Relaxed structures from a DFT study of Cu on Si's site at the Si core of the basal 90° Shockley partial in SiC (P63mc)

They can include metastable forms and reference structures, such as a clean host or a free molecule. Learned potentials proposed many of the starting structures, and made any amorphous part.

The defect in the dipole's cell (C448CuSi447, charge -2, net moment 1 μB), relaxed in r2SCAN:
896
Lattice="19.5527 -20.1928 -1.5565 17.7566 20.1928 1.5522 0 0 12.3107" pbc="T T T"
Si 8.973 -2.387 -0.186
C 8.889 -5.504 -0.064
C 17.578 -17.963 -0.014
Si 19.365 -17.343 -0.009
C 19.455 -15.449 -0.011
Si 15.936 -14.795 -0.01
Si 21.241 -14.824 -0.012
C 15.973 -12.901 -0.011
C 21.284 -12.922 -0.014
Si 14.207 -12.272 -0.012
Si 19.511 -12.288 -0.012
Si 24.852 -12.309 -0.021
C 14.206 -10.396 -0.012
C 19.52 -10.396 -0.012
C 24.865 -10.401 -0.016
Si 12.428 -9.791 -0.014
Si 17.742 -9.764 -0.011
Si 23.083 -9.755 -0.013
Si 28.432 -9.758 -0.019
C 12.411 -7.914 -0.019
C 17.72 -7.872 -0.011
C 23.073 -7.849 -0.011
C 28.44 -7.834 -0.013
Si 8.883 -7.355 -0.036
Si 14.171 -7.282 -0.012
Si 19.49 -7.239 -0.01
Si 24.856 -7.197 -0.011
Si 30.231 -7.2 -0.021
C 14.129 -5.404 -0.009
C 19.435 -5.351 -0.008
C 24.825 -5.296 -0.007
C 30.256 -5.292 -0.027
Si 10.644 -4.888 -0.02
Si 5.407 -4.814 -0.022
Si 15.875 -4.747 -0.006
Si 21.204 -4.704 -0.009
Si 32.071 -4.681 -0.015
Si 26.616 -4.613 0.019
C 10.652 -3.055 -0.009
C 5.489 -2.926 -0.019
C 15.773 -2.856 0.001
C 21.086 -2.812 -0.01
C 32.156 -2.779 -0.018
Si 13.99 -2.254 0.003
Si 3.788 -2.239 0.01
Si 19.272 -2.198 -0.004
Si 24.673 -2.112 0.008
Si 30.35 -2.098 -0.03
C 13.785 -0.366 0.027
C 19.058 -0.313 0
C 36.008 -0.302 -0.004
C 26.555 -2.708 0.076
C 4.054 -0.346 0.071
Si 5.93 0.243 0.122
Si 11.992 0.229 0.071
Cu 27.28 0.445 0.314
Si 9.406 0.204 1.201
C 8.071 -3.028 1.362
C 8.968 2.095 1.412
C 20.231 -17.98 1.533
Si 22.037 -17.363 1.536
C 22.12 -15.467 1.528
C 16.809 -15.429 1.528
Si 23.919 -14.851 1.521
Si 18.582 -14.808 1.527
C 13.328 -12.877 1.528
C 18.624 -12.911 1.527
C 23.954 -12.94 1.52
Si 16.856 -12.28 1.526
Si 22.178 -12.295 1.524
C 11.55 -10.408 1.526
C 16.86 -10.396 1.527
C 22.19 -10.396 1.526
C 27.539 -10.41 1.52
Si 9.773 -9.809 1.522
Si 15.084 -9.775 1.527
Si 20.408 -9.761 1.527
Si 25.759 -9.752 1.523
C 9.764 -7.942 1.51
C 15.063 -7.89 1.526
C 20.39 -7.862 1.529
C 25.76 -7.835 1.527
Si 11.529 -7.326 1.525
Si 16.824 -7.255 1.528
Si 22.167 -7.224 1.528
Si 27.546 -7.181 1.53
C 6.256 -5.456 1.515
C 11.508 -5.463 1.529
C 16.772 -5.37 1.532
C 22.117 -5.332 1.53
C 27.551 -5.271 1.539
Si 8.028 -4.878 1.456
Si 13.242 -4.787 1.529
Si 18.528 -4.725 1.532
Si 23.895 -4.672 1.53
Si 29.373 -4.64 1.522
C 2.887 -2.871 1.54
C 13.167 -2.895 1.541
C 18.412 -2.833 1.535
C 23.778 -2.782 1.532
C 29.438 -2.756 1.517
Si 6.371 -2.359 1.525
Si 11.396 -2.311 1.526
Si 16.613 -2.216 1.542
Si 21.95 -2.174 1.532
Si 33.102 -2.167 1.527
C 21.702 -0.295 1.531
C 33.353 -0.276 1.504
Si 19.908 0.326 1.539
Si 35.15 0.337 1.525
Si 29.84 0.413 1.534
Si 25.171 0.486 1.451
C 14.384 2.178 1.55
C 19.732 2.22 1.542
Si 5.18 2.796 1.544
Si 10.754 2.757 1.514
Si 16.159 2.821 1.545
Si 21.486 2.858 1.54
Si 31.842 2.895 1.544
C 5.249 4.696 1.534
C 10.689 4.66 1.53
C 16.07 4.712 1.542
C 21.401 4.747 1.545
C 31.924 4.787 1.543
Si 7.056 5.308 1.507
Si 12.471 5.316 1.538
Si 17.843 5.353 1.542
Si 23.159 5.392 1.549
Si 28.423 5.45 1.543
C 7.078 7.228 1.525
C 12.444 7.226 1.539
C 17.799 7.25 1.542
C 23.121 7.278 1.546
C 28.427 7.325 1.543
Si 10.655 7.856 1.536
Si 16.015 7.87 1.542
Si 21.347 7.882 1.544
Si 26.652 7.909 1.547
C 10.658 9.771 1.539
C 16.007 9.765 1.542
C 21.329 9.764 1.541
C 26.644 9.777 1.538
Si 14.229 10.405 1.542
Si 19.559 10.394 1.542
Si 24.869 10.38 1.539
C 14.25 12.31 1.544
C 19.571 12.286 1.543
C 24.865 12.251 1.534
Si 16.037 12.932 1.545
Si 21.347 12.897 1.541
C 16.093 14.825 1.548
C 21.388 14.78 1.542
Si 17.887 15.451 1.548
Si 27.629 -2.03 1.598
C 11.155 -0.421 1.592
C 1.344 -0.317 1.55
C 16.393 -0.331 1.558
Si 3.149 0.302 1.567
Si 14.574 0.285 1.583
C 3.353 2.193 1.55
C 24.944 2.348 1.554
C 30.077 2.306 1.559
Si 26.709 2.935 1.565
C 26.667 4.836 1.58
C 18.002 17.347 1.555
Si 16.249 17.996 1.552
C 6.745 -0.523 1.758
C 28.145 -0.291 1.923
C 8.277 -0.527 2.471
Si 8.808 -2.358 2.905
Si 8.882 -7.342 3.044
C 8.877 -5.479 3.019
Si 10.617 -4.832 3.049
C 24.384 -0.246 3.027
C 30.805 -0.227 3.018
Si 7.941 2.719 2.971
C 7.955 4.641 3.025
C 17.576 -17.963 3.066
Si 19.363 -17.341 3.069
C 19.454 -15.447 3.067
Si 15.949 -14.78 3.067
Si 21.24 -14.823 3.066
C 15.979 -12.893 3.067
C 21.282 -12.921 3.064
Si 14.207 -12.277 3.068
Si 19.51 -12.288 3.066
Si 24.854 -12.311 3.057
C 14.207 -10.401 3.067
C 19.52 -10.396 3.066
C 24.866 -10.401 3.062
Si 12.431 -9.795 3.064
Si 17.741 -9.766 3.067
Si 23.084 -9.755 3.064
Si 28.432 -9.756 3.061
C 12.418 -7.924 3.059
C 17.719 -7.873 3.067
C 23.074 -7.848 3.067
C 28.44 -7.832 3.069
Si 14.173 -7.283 3.063
Si 19.489 -7.24 3.068
Si 24.857 -7.196 3.066
Si 30.231 -7.197 3.07
C 14.132 -5.405 3.064
C 19.434 -5.352 3.071
C 24.827 -5.295 3.067
C 30.257 -5.284 3.077
Si 5.408 -4.819 3.064
Si 15.875 -4.745 3.07
Si 21.201 -4.706 3.069
Si 32.077 -4.684 3.07
Si 26.616 -4.609 3.067
C 5.495 -2.941 3.072
C 10.574 -2.936 3.056
C 15.77 -2.852 3.078
C 21.08 -2.816 3.071
C 32.168 -2.792 3.076
C 26.549 -2.693 3.075
Si 3.783 -2.248 3.08
Si 13.981 -2.247 3.085
Si 19.269 -2.198 3.074
Si 24.678 -2.119 3.051
Si 30.378 -2.083 3.053
C 13.7 -0.365 3.14
C 3.972 -0.35 3.11
C 19.048 -0.315 3.072
C 36.001 -0.301 3.074
Si 5.764 0.24 3.146
Si 0.499 0.321 3.093
Si 17.253 0.311 3.085
Si 22.563 0.353 3.055
Si 32.545 0.368 3.054
C 6.068 2.131 3.067
C 11.663 2.12 3.085
C 17.073 2.204 3.081
C 22.363 2.243 3.082
C 32.711 2.263 3.077
Si 13.456 2.783 3.089
Si 18.833 2.841 3.078
Si 24.095 2.91 3.09
Si 34.479 2.872 3.076
Si 29.275 3 3.097
C 13.378 4.681 3.079
C 18.744 4.73 3.08
C 24.036 4.792 3.098
C 29.302 4.859 3.085
Si 9.759 5.28 3.064
Si 15.16 5.335 3.081
Si 20.508 5.369 3.081
Si 25.791 5.435 3.099
Si 31.068 5.437 3.081
C 9.758 7.207 3.073
C 15.123 7.239 3.081
C 20.464 7.261 3.081
C 25.77 7.312 3.091
Si 7.978 7.865 3.067
Si 13.334 7.862 3.08
Si 18.686 7.876 3.081
Si 23.998 7.898 3.084
Si 29.309 7.916 3.081
C 13.332 9.767 3.081
C 18.672 9.765 3.081
C 23.983 9.77 3.079
Si 11.552 10.423 3.079
Si 16.899 10.4 3.081
Si 22.213 10.388 3.08
C 11.567 12.344 3.081
C 16.918 12.298 3.082
C 22.216 12.27 3.079
Si 18.698 12.918 3.082
Si 23.99 12.866 3.072
Si 13.362 12.957 3.081
C 18.752 14.808 3.085
C 13.407 14.855 3.083
Si 20.536 15.427 3.083
Si 15.214 15.472 3.085
C 15.323 17.369 3.088
Si 18.908 17.979 3.094
Si 11.823 0.22 3.186
C 27.538 2.381 3.167
Si 27.871 0.565 3.504
Si 8.339 0.213 4.293
C 8.057 -3.007 4.495
Si 29.97 0.548 4.499
C 8.796 2.081 4.502
C 20.231 -17.978 4.607
Si 22.035 -17.36 4.61
C 22.12 -15.465 4.603
C 16.807 -15.432 4.606
Si 18.582 -14.81 4.607
Si 23.918 -14.849 4.596
C 13.323 -12.886 4.607
C 18.624 -12.912 4.605
C 23.953 -12.939 4.596
Si 16.856 -12.281 4.607
Si 22.178 -12.295 4.601
C 11.55 -10.408 4.603
C 16.86 -10.395 4.606
C 22.19 -10.396 4.603
C 27.538 -10.412 4.596
Si 9.773 -9.809 4.597
Si 15.084 -9.774 4.605
Si 20.408 -9.76 4.605
Si 25.76 -9.751 4.601
C 9.765 -7.943 4.583
C 15.062 -7.889 4.604
C 20.391 -7.861 4.607
C 25.76 -7.832 4.605
Si 11.528 -7.323 4.589
Si 16.824 -7.255 4.606
Si 22.169 -7.222 4.606
Si 27.543 -7.172 4.607
C 6.256 -5.462 4.596
C 11.507 -5.457 4.582
C 16.771 -5.37 4.609
C 22.122 -5.328 4.608
C 27.532 -5.245 4.618
Si 8.02 -4.869 4.555
Si 13.248 -4.797 4.603
Si 18.527 -4.725 4.61
Si 23.902 -4.667 4.607
Si 29.334 -4.592 4.603
C 2.89 -2.865 4.62
C 13.181 -2.916 4.613
C 18.411 -2.833 4.613
C 23.799 -2.771 4.606
C 29.331 -2.625 4.602
Si 11.415 -2.364 4.626
Si 6.375 -2.3 4.608
Si 16.614 -2.216 4.617
Si 21.951 -2.171 4.606
Si 33.118 -2.169 4.603
C 1.359 -0.317 4.641
C 16.405 -0.33 4.623
C 21.684 -0.293 4.587
C 33.363 -0.278 4.605
Si 14.598 0.287 4.64
Si 19.895 0.326 4.605
Si 35.154 0.338 4.616
Si 25.109 0.381 4.611
C 3.367 2.188 4.634
C 14.399 2.181 4.622
C 19.723 2.22 4.617
C 24.959 2.284 4.637
C 30.151 2.403 4.629
Si 10.685 2.685 4.598
Si 5.2 2.782 4.627
Si 16.166 2.824 4.62
Si 21.473 2.861 4.615
Si 31.892 2.94 4.62
C 10.656 4.619 4.609
C 5.256 4.686 4.614
C 16.074 4.714 4.619
C 21.395 4.749 4.62
C 31.945 4.816 4.62
Si 7.063 5.295 4.587
Si 12.454 5.296 4.615
Si 17.845 5.355 4.619
Si 23.148 5.408 4.622
Si 28.424 5.446 4.63
C 7.08 7.221 4.602
C 12.436 7.216 4.616
C 17.8 7.251 4.62
C 23.115 7.288 4.622
C 28.426 7.32 4.624
Si 10.653 7.857 4.612
Si 16.016 7.871 4.619
Si 21.343 7.886 4.62
Si 26.65 7.911 4.625
C 10.657 9.772 4.616
C 16.007 9.766 4.619
C 21.327 9.766 4.619
C 26.644 9.776 4.615
Si 14.229 10.407 4.618
Si 19.558 10.395 4.62
Si 24.869 10.382 4.616
C 14.25 12.313 4.619
C 19.57 12.286 4.621
C 24.866 12.255 4.611
Si 16.038 12.933 4.621
Si 21.345 12.896 4.619
C 16.093 14.826 4.623
C 21.387 14.779 4.62
Si 17.887 15.452 4.625
C 18.002 17.35 4.631
Si 16.247 17.997 4.628
Si 27.366 -2.053 4.659
C 6.593 -0.403 4.687
Si 3.176 0.297 4.666
Si 26.673 2.973 4.672
C 26.661 4.84 4.651
C 11.025 -0.534 4.836
C 26.87 -0.231 4.83
C 9.482 -0.554 5.513
Si 8.974 -2.387 5.97
C 17.581 -17.964 6.143
Si 19.367 -17.343 6.147
C 19.456 -15.449 6.145
Si 15.936 -14.796 6.144
Si 21.242 -14.824 6.144
C 15.971 -12.903 6.144
C 21.284 -12.922 6.141
Si 14.204 -12.276 6.144
Si 19.511 -12.288 6.143
Si 24.852 -12.309 6.134
C 14.205 -10.399 6.142
C 19.52 -10.396 6.143
C 24.865 -10.4 6.139
Si 12.429 -9.79 6.141
Si 17.742 -9.764 6.144
Si 23.083 -9.755 6.142
Si 28.433 -9.759 6.135
C 12.412 -7.914 6.136
C 17.72 -7.872 6.145
C 23.074 -7.847 6.145
C 28.442 -7.836 6.14
Si 8.883 -7.355 6.12
Si 14.171 -7.282 6.143
Si 19.49 -7.239 6.146
Si 24.858 -7.196 6.145
Si 30.233 -7.201 6.133
C 8.889 -5.503 6.092
C 14.129 -5.404 6.146
C 19.434 -5.351 6.148
C 30.26 -5.289 6.128
Si 10.644 -4.887 6.136
Si 5.407 -4.813 6.133
Si 15.875 -4.747 6.149
Si 21.202 -4.704 6.147
Si 32.077 -4.685 6.14
C 10.652 -3.055 6.146
C 5.489 -2.926 6.136
C 21.081 -2.812 6.147
C 32.165 -2.784 6.136
Si 30.372 -2.101 6.123
C 24.228 -0.261 6.118
C 30.672 -0.215 6.09
Si 22.489 0.348 6.136
Si 32.5 0.37 6.128
C 11.69 2.121 6.141
Si 7.953 2.723 6.09
C 7.958 4.644 6.124
Si 9.76 5.284 6.143
Si 7.978 7.864 6.144
C 24.827 -5.29 6.151
Si 26.619 -4.615 6.18
C 15.774 -2.855 6.156
C 26.561 -2.69 6.237
Si 13.99 -2.253 6.158
Si 3.788 -2.239 6.165
Si 19.267 -2.196 6.152
Si 24.641 -2.115 6.171
C 13.786 -0.365 6.183
C 4.054 -0.346 6.226
C 19.049 -0.312 6.155
C 36.01 -0.302 6.151
Si 11.993 0.229 6.226
Si 0.495 0.323 6.168
Si 17.243 0.31 6.167
C 6.099 2.14 6.183
C 17.069 2.204 6.162
C 22.345 2.246 6.154
C 32.705 2.259 6.158
C 27.511 2.358 6.228
Si 13.469 2.795 6.153
Si 18.831 2.839 6.159
Si 24.07 2.931 6.155
Si 29.266 2.946 6.178
Si 34.48 2.867 6.159
C 13.384 4.688 6.155
C 18.743 4.729 6.159
C 24.027 4.804 6.158
C 29.293 4.825 6.17
Si 15.164 5.338 6.156
Si 20.507 5.369 6.16
Si 25.784 5.442 6.179
Si 31.061 5.424 6.16
C 9.759 7.21 6.15
C 15.125 7.24 6.157
C 20.464 7.261 6.16
C 25.768 7.314 6.166
Si 13.336 7.861 6.154
Si 18.686 7.876 6.159
Si 23.995 7.899 6.161
Si 29.309 7.919 6.159
C 13.334 9.765 6.156
C 18.672 9.765 6.159
C 23.983 9.77 6.156
Si 11.554 10.418 6.155
Si 16.898 10.4 6.159
Si 22.212 10.388 6.158
C 11.573 12.333 6.157
C 16.917 12.298 6.16
C 22.216 12.27 6.157
Si 18.698 12.919 6.16
Si 23.99 12.864 6.152
Si 13.366 12.954 6.159
C 18.752 14.809 6.162
C 13.414 14.85 6.162
Si 20.537 15.43 6.162
Si 15.219 15.47 6.163
C 15.332 17.366 6.167
Si 18.91 17.98 6.174
Si 5.93 0.243 6.277
Si 27.163 0.538 6.535
Si 9.406 0.204 7.357
C 8.071 -3.028 7.517
Si 8.028 -4.878 7.612
Si 25.072 0.534 7.583
C 8.968 2.095 7.567
C 20.231 -17.98 7.689
Si 22.037 -17.363 7.692
C 22.12 -15.467 7.684
C 16.808 -15.431 7.682
Si 23.919 -14.851 7.676
Si 18.582 -14.809 7.682
C 13.327 -12.879 7.683
C 18.624 -12.912 7.681
C 23.954 -12.941 7.675
Si 16.856 -12.281 7.681
Si 22.178 -12.295 7.68
C 11.55 -10.407 7.68
C 16.86 -10.396 7.681
C 22.19 -10.396 7.681
C 27.54 -10.411 7.675
Si 9.772 -9.809 7.679
Si 15.084 -9.775 7.681
Si 20.408 -9.761 7.683
Si 25.76 -9.754 7.678
C 9.764 -7.941 7.666
C 15.063 -7.89 7.68
C 20.39 -7.862 7.684
C 25.761 -7.836 7.682
Si 11.529 -7.325 7.681
Si 16.824 -7.255 7.684
Si 22.167 -7.224 7.684
Si 27.55 -7.189 7.683
C 6.255 -5.456 7.67
C 11.508 -5.463 7.684
C 16.772 -5.369 7.687
C 22.116 -5.332 7.686
C 27.559 -5.281 7.69
Si 13.242 -4.786 7.684
Si 18.528 -4.724 7.688
Si 23.893 -4.672 7.689
Si 29.383 -4.655 7.682
C 2.887 -2.871 7.696
C 13.167 -2.895 7.697
C 18.411 -2.832 7.692
C 23.771 -2.783 7.694
C 29.457 -2.763 7.683
Si 6.371 -2.359 7.681
Si 11.396 -2.311 7.681
Si 16.613 -2.215 7.698
Si 21.941 -2.172 7.691
Si 33.112 -2.17 7.682
C 11.156 -0.42 7.747
C 1.343 -0.317 7.707
C 16.392 -0.33 7.716
C 21.68 -0.292 7.689
C 33.363 -0.279 7.664
Si 3.149 0.302 7.723
Si 14.574 0.285 7.739
Si 19.895 0.327 7.697
Si 35.157 0.336 7.683
Si 29.931 0.391 7.68
C 3.353 2.194 7.706
C 14.384 2.178 7.705
C 19.725 2.221 7.698
C 30.086 2.289 7.713
C 24.907 2.392 7.707
Si 5.18 2.796 7.699
Si 10.754 2.757 7.67
Si 16.159 2.821 7.702
Si 21.475 2.862 7.699
Si 31.854 2.892 7.7
C 5.249 4.696 7.69
C 10.689 4.66 7.685
C 16.07 4.712 7.698
C 21.396 4.75 7.7
C 31.922 4.782 7.698
C 26.663 4.853 7.725
Si 7.056 5.308 7.662
Si 12.472 5.316 7.694
Si 17.843 5.353 7.698
Si 23.151 5.4 7.707
Si 28.424 5.456 7.705
C 7.078 7.228 7.68
C 12.445 7.226 7.694
C 17.799 7.25 7.698
C 23.117 7.284 7.701
C 28.426 7.326 7.698
Si 10.655 7.856 7.691
Si 16.015 7.87 7.697
Si 21.344 7.884 7.699
Si 26.65 7.916 7.702
C 10.658 9.771 7.694
C 16.007 9.765 7.697
C 21.328 9.765 7.697
C 26.644 9.78 7.692
Si 14.229 10.404 7.696
Si 19.558 10.395 7.697
Si 24.867 10.381 7.694
C 14.25 12.309 7.698
C 19.571 12.287 7.698
C 24.865 12.251 7.689
Si 16.038 12.932 7.699
Si 21.346 12.898 7.696
C 16.094 14.825 7.702
C 21.388 14.781 7.697
Si 17.888 15.451 7.703
C 18.003 17.347 7.709
Si 16.251 17.996 7.706
Si 27.659 -2.093 7.753
Si 26.662 2.991 7.76
C 6.744 -0.523 7.913
C 28.176 -0.245 7.853
C 8.277 -0.527 8.626
Si 8.808 -2.358 9.06
Si 7.941 2.719 9.126
C 17.573 -17.963 9.223
Si 19.361 -17.342 9.225
C 19.452 -15.448 9.222
Si 15.946 -14.783 9.222
Si 21.239 -14.823 9.221
C 15.979 -12.895 9.221
C 21.282 -12.921 9.219
Si 14.209 -12.275 9.223
Si 19.51 -12.288 9.221
Si 24.854 -12.311 9.212
C 14.208 -10.399 9.22
C 19.52 -10.396 9.222
C 24.866 -10.402 9.217
Si 12.431 -9.795 9.219
Si 17.741 -9.766 9.222
Si 23.083 -9.756 9.22
Si 28.432 -9.759 9.216
C 12.418 -7.924 9.214
C 17.719 -7.873 9.223
C 23.074 -7.849 9.222
C 28.442 -7.837 9.224
Si 8.882 -7.342 9.2
Si 14.173 -7.283 9.218
Si 19.489 -7.24 9.223
Si 24.857 -7.199 9.222
Si 30.233 -7.203 9.227
C 8.877 -5.479 9.175
C 14.132 -5.405 9.219
C 19.434 -5.352 9.226
C 24.827 -5.299 9.222
C 30.262 -5.294 9.233
Si 5.408 -4.819 9.219
Si 10.617 -4.832 9.204
Si 15.874 -4.745 9.226
Si 21.201 -4.705 9.226
Si 32.083 -4.693 9.226
Si 26.62 -4.627 9.216
C 5.495 -2.941 9.228
C 10.574 -2.936 9.211
C 15.77 -2.852 9.234
C 21.08 -2.814 9.23
C 32.182 -2.802 9.231
C 26.569 -2.724 9.207
Si 3.783 -2.248 9.235
Si 13.981 -2.247 9.241
Si 19.269 -2.198 9.232
Si 24.69 -2.107 9.204
Si 30.404 -2.109 9.228
C 19.049 -0.314 9.235
C 35.999 -0.301 9.235
C 24.375 -0.231 9.166
C 30.81 -0.248 9.184
Si 17.254 0.311 9.244
Si 22.558 0.357 9.208
Si 32.549 0.361 9.215
C 6.068 2.13 9.222
C 11.664 2.12 9.241
C 17.073 2.205 9.239
C 22.355 2.247 9.238
C 32.711 2.257 9.233
Si 13.456 2.783 9.245
Si 18.833 2.841 9.237
Si 34.48 2.869 9.233
C 7.955 4.641 9.18
C 13.379 4.681 9.235
C 18.744 4.73 9.237
C 29.301 4.852 9.236
Si 9.759 5.28 9.219
Si 15.161 5.335 9.237
Si 20.508 5.37 9.24
Si 31.066 5.434 9.238
C 9.759 7.207 9.228
C 15.123 7.239 9.236
C 20.464 7.261 9.238
C 25.767 7.32 9.241
Si 7.978 7.864 9.223
Si 13.335 7.862 9.235
Si 18.687 7.876 9.237
Si 23.995 7.901 9.24
Si 29.309 7.918 9.238
C 13.332 9.767 9.236
C 18.672 9.765 9.236
C 23.982 9.772 9.234
Si 11.553 10.421 9.233
Si 16.899 10.4 9.236
Si 22.211 10.389 9.236
C 11.568 12.342 9.235
C 16.918 12.298 9.238
C 22.215 12.271 9.234
Si 18.698 12.918 9.238
Si 23.99 12.866 9.228
Si 13.364 12.954 9.236
C 18.752 14.808 9.241
C 13.411 14.851 9.237
Si 20.536 15.427 9.239
Si 15.218 15.47 9.24
C 15.328 17.366 9.243
Si 18.907 17.979 9.249
C 3.972 -0.35 9.265
C 13.7 -0.365 9.296
Si 5.764 0.24 9.301
Si 11.823 0.22 9.342
Si 0.498 0.321 9.25
C 27.524 2.377 9.29
Si 24.081 2.925 9.265
Si 29.27 2.99 9.251
C 24.031 4.804 9.254
Si 25.785 5.448 9.261
Si 27.849 0.547 9.566
Si 8.339 0.213 10.448
Si 29.922 0.545 10.645
C 9.765 -7.944 10.739
Si 11.528 -7.324 10.744
C 11.507 -5.457 10.737
Si 8.02 -4.869 10.711
C 8.057 -3.007 10.651
C 21.707 -0.292 10.75
C 8.796 2.081 10.657
Si 7.063 5.295 10.742
C 20.23 -17.978 10.763
Si 22.034 -17.36 10.766
C 22.119 -15.465 10.758
C 16.804 -15.433 10.762
Si 18.58 -14.81 10.762
Si 23.918 -14.85 10.751
C 13.331 -12.876 10.762
C 18.624 -12.913 10.761
C 23.953 -12.94 10.751
Si 16.856 -12.281 10.762
Si 22.177 -12.295 10.757
C 11.551 -10.408 10.758
C 16.86 -10.395 10.761
C 22.19 -10.397 10.759
C 27.539 -10.412 10.752
Si 9.773 -9.811 10.753
Si 15.084 -9.773 10.76
Si 20.408 -9.76 10.76
Si 25.76 -9.753 10.756
C 15.062 -7.888 10.759
C 20.391 -7.861 10.762
C 25.759 -7.835 10.76
Si 16.824 -7.255 10.761
Si 22.17 -7.221 10.761
Si 27.544 -7.176 10.763
C 6.256 -5.462 10.752
C 16.771 -5.37 10.764
C 22.124 -5.327 10.763
C 27.533 -5.255 10.77
Si 13.248 -4.798 10.758
Si 18.527 -4.725 10.765
Si 23.906 -4.665 10.761
Si 29.334 -4.597 10.758
C 2.89 -2.865 10.776
C 13.181 -2.917 10.768
C 18.411 -2.833 10.77
C 23.81 -2.768 10.756
C 29.336 -2.64 10.751
Si 11.415 -2.364 10.781
Si 6.375 -2.3 10.763
Si 16.614 -2.216 10.773
Si 21.963 -2.17 10.762
Si 33.117 -2.17 10.766
Si 27.353 -2.049 10.811
C 6.593 -0.403 10.842
C 1.359 -0.317 10.797
C 16.406 -0.331 10.781
C 26.845 -0.303 10.786
C 33.351 -0.279 10.771
Si 3.176 0.297 10.822
Si 14.599 0.287 10.796
Si 19.908 0.326 10.765
Si 35.147 0.338 10.777
Si 25.174 0.382 10.76
C 3.367 2.188 10.79
C 14.4 2.18 10.779
C 19.727 2.22 10.775
C 24.968 2.286 10.78
C 30.14 2.396 10.777
Si 10.685 2.685 10.753
Si 5.2 2.782 10.782
Si 16.167 2.824 10.777
Si 21.478 2.859 10.778
Si 31.88 2.934 10.774
Si 26.691 2.968 10.845
C 10.656 4.619 10.764
C 5.256 4.686 10.77
C 16.074 4.714 10.775
C 21.398 4.749 10.779
C 31.944 4.813 10.774
C 26.66 4.85 10.787
Si 12.454 5.296 10.771
Si 17.846 5.355 10.776
Si 23.153 5.406 10.787
Si 28.425 5.447 10.788
C 7.08 7.221 10.758
C 12.437 7.215 10.772
C 17.801 7.251 10.776
C 23.117 7.288 10.781
C 28.428 7.323 10.776
Si 10.653 7.856 10.768
Si 16.016 7.87 10.774
Si 21.344 7.886 10.778
Si 26.651 7.909 10.781
C 10.658 9.771 10.771
C 16.007 9.765 10.775
C 21.327 9.766 10.775
C 26.643 9.776 10.771
Si 14.229 10.406 10.774
Si 19.558 10.395 10.775
Si 24.869 10.382 10.772
C 14.25 12.312 10.776
C 19.57 12.286 10.776
C 24.866 12.255 10.766
Si 16.038 12.932 10.777
Si 21.345 12.896 10.775
C 16.093 14.826 10.779
C 21.387 14.779 10.776
Si 17.888 15.452 10.78
C 18.002 17.35 10.787
Si 16.247 17.996 10.785
C 11.025 -0.534 10.991
C 9.482 -0.555 11.668
Si 7.953 2.723 12.245
C 24.292 -0.259 12.279
C 30.615 -0.21 12.252
Si 0.493 0.322 12.323
Si 17.248 0.31 12.322
Si 22.537 0.349 12.299
Si 32.465 0.372 12.289
C 6.099 2.14 12.338
C 11.69 2.121 12.297
C 17.072 2.204 12.319
C 22.362 2.243 12.311
C 32.693 2.259 12.313
Si 13.468 2.794 12.308
Si 18.834 2.838 12.316
Si 24.101 2.908 12.314
Si 34.47 2.866 12.315
Si 29.244 2.961 12.327
C 7.958 4.644 12.28
C 13.383 4.688 12.31
C 18.744 4.728 12.315
C 24.038 4.791 12.318
C 29.312 4.849 12.32
Si 9.76 5.284 12.299
Si 15.163 5.338 12.311
Si 20.509 5.368 12.317
Si 25.798 5.427 12.338
Si 31.065 5.435 12.315
C 9.759 7.21 12.306
C 15.125 7.24 12.312
C 20.464 7.26 12.316
C 25.772 7.307 12.323
Si 7.978 7.864 12.3
Si 13.336 7.861 12.31
Si 18.687 7.876 12.315
Si 24 7.896 12.319
Si 29.311 7.916 12.315
C 13.334 9.764 12.311
C 18.672 9.765 12.314
C 23.984 9.768 12.312
Si 11.555 10.416 12.311
Si 16.899 10.399 12.314
Si 22.213 10.387 12.313
C 11.574 12.33 12.314
C 16.917 12.298 12.316
C 22.216 12.269 12.312
Si 18.698 12.918 12.316
Si 23.991 12.863 12.307
Si 13.365 12.952 12.317
C 13.415 14.849 12.32
C 18.752 14.809 12.318
Si 20.537 15.43 12.318
Si 15.219 15.469 12.32
C 15.331 17.366 12.324
Si 18.909 17.98 12.33
C 27.535 2.44 12.351
